Relaxed surfaces of ScTaGe (P4/nmm)

Miller indices refer to the conventional cell with roughly a = 3.9 Å, c = 7.4 Å. A slab's termination, or an adsorbate's site, needn't be the most stable one. Unless it was free, the lattice is the bulk crystal's, which may come from another functional.

A (100) slab (6 Ge, 6 Sc and 6 Ta atoms, net moment 1.2 μB), relaxed in RPBE:
18
Lattice="3.9669 0 0 0 7.4701 0 0 0 24.8172" pbc="T T F"
Ge 2.975 5.475 7.464
Ta 0.992 7.372 7.541
Sc 2.975 2.526 7.555
Ta 2.975 0.011 9.447
Ge 0.992 1.983 9.432
Sc 0.992 4.86 9.403
Ge 2.975 5.481 11.412
Ta 0.992 7.465 11.432
Sc 2.975 2.6 11.45
Ta 2.975 0.005 13.385
Ge 0.992 1.989 13.405
Sc 0.992 4.87 13.367
Sc 2.975 2.61 15.414
Ge 2.975 5.488 15.385
Ta 0.992 7.459 15.37
Ta 2.975 0.098 17.276
Sc 0.992 4.945 17.262
Ge 0.992 1.995 17.354

A (100) slab with O added as an adsorbate (12 Ge, 1 O, 12 Sc and 12 Ta atoms, net moment 1.9 μB), relaxed in RPBE with the first 18 atoms held:
37
Lattice="-7.9337 0 0 -3.9669 -7.4701 0 0 0 24.8172" pbc="T T F"
Ge -8.925 -1.995 6.214
Ge -4.959 -1.995 6.214
Sc -8.925 -4.945 6.305
Sc -4.959 -4.945 6.305
Ta -6.942 -0.098 6.291
Ta -2.975 -0.098 6.291
Ta -8.925 -7.459 8.197
Ta -4.959 -7.459 8.197
Ge -6.942 -5.488 8.182
Ge -2.975 -5.488 8.182
Sc -6.942 -2.61 8.153
Sc -2.975 -2.61 8.153
Sc -8.925 -4.87 10.2
Sc -4.959 -4.87 10.2
Ge -8.925 -1.989 10.162
Ge -4.959 -1.989 10.162
Ta -6.942 -0.005 10.182
Ta -2.975 -0.005 10.182
Sc -6.908 -2.608 12.11
Sc -3.009 -2.608 12.11
Ta -0.992 -0.011 12.1
Ge -6.935 -5.502 12.167
Ge -2.983 -5.501 12.167
Ta -4.959 -0.001 12.194
Ge -8.926 -2.044 13.969
Sc -8.926 -4.892 14.153
Sc -4.959 -4.828 14.197
Ge -4.959 -1.973 14.235
Ta -7.029 -0.021 14.167
Ta -2.888 -0.021 14.167
Ta -8.926 -7.324 15.985
Ge -6.937 -5.457 16.107
Ge -2.981 -5.457 16.108
Sc -7.2 -2.493 16.126
Sc -2.718 -2.493 16.125
Ta -4.959 -7.366 16.179
O -0.992 -1.728 17.04
